Relaxed structures: Fm-3m PaN(100) on Fddd TiSi2(010)

5 cells of PaN(100) on 3 of TiSi2(010), with [001] along [101]; the film is strained by +1.8% and −1.7% in the plane and +0.1% along its normal. The learned potential PET-MAD placed the film on the substrate, for up to three pairs of terminations. DFT then relaxed up to 6 Å on each side of the interface, with the rest of the substrate held and the rest of the film rigid, and the same atoms of each slab alone.

The interface (25 N, 25 Pa, 36 Si and 18 Ti atoms), relaxed in r2SCAN+rVV10:
104
Lattice="-2.3886 4.2541 0 -11.9431 -4.2541 0 0 0 36" pbc="T T F"
Si -8.37 -2.139 6.536
Si -5.982 2.115 6.536
Si -1.204 2.115 6.536
Ti -14.326 -0.002 7.07
Ti -9.549 -0.002 7.07
Ti -4.772 -0.002 7.07
Si -10.749 -2.124 7.812
Si -5.972 -2.124 7.812
Si -3.583 2.13 7.812
Si -11.941 0.001 8.216
Si -7.164 0.001 8.216
Si -2.387 0.001 8.216
Ti -8.362 -2.126 9.143
Ti -5.974 2.128 9.143
Ti -1.197 2.128 9.143
Si -9.555 0.001 9.826
Si -4.778 0.001 9.826
Si -0.001 0.001 9.826
Si -10.752 -2.128 10.384
Si -5.975 -2.128 10.384
Si -3.586 2.126 10.384
Ti -11.943 0.001 11.117
Ti -7.166 0.001 11.117
Ti -2.388 0.001 11.117
Si -8.36 -2.127 11.841
Si -5.972 2.127 11.841
Si -1.194 2.127 11.841
Si -9.555 0 12.463
Si -4.777 0 12.463
Si 0 0 12.463
Ti -10.739 -2.125 13.156
Ti -3.594 2.126 13.155
Ti -5.972 -2.127 13.265
Si -11.894 0.02 13.852
Si -2.438 -0.018 13.852
Si -7.166 0.001 14.002
Si -1.195 2.127 14.387
Si -8.346 -2.1 14.551
Si -5.986 2.102 14.551
Ti -0.001 0.001 15.215
Ti -9.533 0.036 15.371
Ti -4.799 -0.034 15.37
Si -10.769 -2.083 15.807
Si -3.565 2.084 15.806
Si -5.971 -2.126 16.335
Si -2.27 -0.158 16.393
Si -12.062 0.159 16.393
Si -7.165 0.001 16.663
Ti -1.198 2.128 17.04
Ti -8.373 -2.127 17.385
Ti -5.957 2.128 17.387
Si -11.93 -4.242 17.991
Si -10.701 -0.894 17.957
Si -3.622 0.9 17.959
Pa -5.605 -0.45 19.48
Pa -8.719 0.457 19.478
N -7.664 -1.78 19.577
N -6.66 1.786 19.578
Pa -4.529 3.039 19.749
Pa -9.791 -3.03 19.756
Pa -13.13 -2.122 19.845
N -10.968 -0.874 19.82
N -3.358 0.878 19.824
N -0.002 0.001 19.881
Pa -7.618 -1.691 22.108
N -5.494 -0.422 22.065
N -8.831 0.429 22.066
Pa -6.709 1.698 22.107
Pa -11.94 -4.25 22.227
N -9.76 -2.969 22.168
N -13.136 -2.123 22.222
Pa -10.938 -0.832 22.194
Pa -3.388 0.841 22.194
N -4.567 2.976 22.162
N -11.941 -4.25 24.622
Pa -9.791 -2.974 24.622
Pa -13.136 -2.123 24.622
N -7.642 -1.698 24.622
N -10.986 -0.847 24.622
Pa -5.492 -0.422 24.622
Pa -8.836 0.429 24.622
N -3.342 0.855 24.622
N -6.686 1.705 24.622
Pa -4.537 2.982 24.622
Pa -11.942 -4.252 27.071
Pa -7.642 -1.7 27.071
Pa -10.986 -0.849 27.071
Pa -3.343 0.853 27.071
Pa -6.687 1.704 27.071
N -9.802 -2.972 27.163
N -5.503 -0.419 27.163
N -8.847 0.431 27.163
N -1.203 2.133 27.163
N -4.547 2.984 27.163
Pa -9.798 -2.974 29.453
N -7.669 -1.696 29.528
N -11.013 -0.845 29.528
Pa -5.499 -0.422 29.453
N -0.026 0.005 29.528
Pa -8.843 0.429 29.453
N -3.37 0.856 29.528
N -6.714 1.707 29.528
Pa -1.199 2.131 29.453
Pa -4.543 2.982 29.453

The strained slab of Fm-3m PaN(100) alone (25 N and 25 Pa atoms), relaxed in r2SCAN+rVV10:
50
Lattice="-2.3886 4.2541 0 -11.9431 -4.2541 0 0 0 23.04" pbc="T T F"
N -7.646 -1.707 6.546
N -10.99 -0.856 6.547
N -3.346 0.846 6.546
N -6.69 1.696 6.546
N -2.391 4.249 6.546
Pa -9.79 -2.98 6.649
Pa -13.134 -2.129 6.649
Pa -5.491 -0.428 6.649
Pa -8.835 0.423 6.649
Pa -4.536 2.976 6.649
N -9.788 -2.98 9.043
N -13.133 -2.129 9.043
N -5.489 -0.427 9.043
N -8.833 0.423 9.043
N -4.534 2.976 9.043
Pa -7.64 -1.704 9.065
Pa -10.984 -0.853 9.065
Pa -14.328 -0.002 9.065
Pa -3.34 0.849 9.065
Pa -6.684 1.7 9.065
Pa -9.789 -2.98 11.518
Pa -13.133 -2.129 11.518
N -7.639 -1.704 11.518
N -10.983 -0.853 11.518
Pa -5.489 -0.428 11.518
N -14.327 -0.002 11.518
Pa -8.833 0.423 11.518
N -3.339 0.849 11.518
N -6.683 1.699 11.518
Pa -4.534 2.976 11.518
Pa -7.639 -1.706 13.967
Pa -10.983 -0.855 13.967
Pa -14.328 -0.004 13.967
Pa -3.34 0.847 13.967
Pa -6.684 1.698 13.967
N -9.8 -2.978 14.058
N -5.5 -0.425 14.058
N -8.844 0.425 14.058
N -1.2 2.127 14.058
N -4.545 2.978 14.058
Pa -9.796 -2.98 16.349
Pa -5.496 -0.428 16.349
Pa -8.84 0.423 16.349
Pa -1.197 2.125 16.349
Pa -4.541 2.976 16.349
N -7.666 -1.702 16.424
N -11.01 -0.851 16.424
N -0.023 -0.001 16.424
N -3.367 0.85 16.424
N -6.711 1.701 16.424
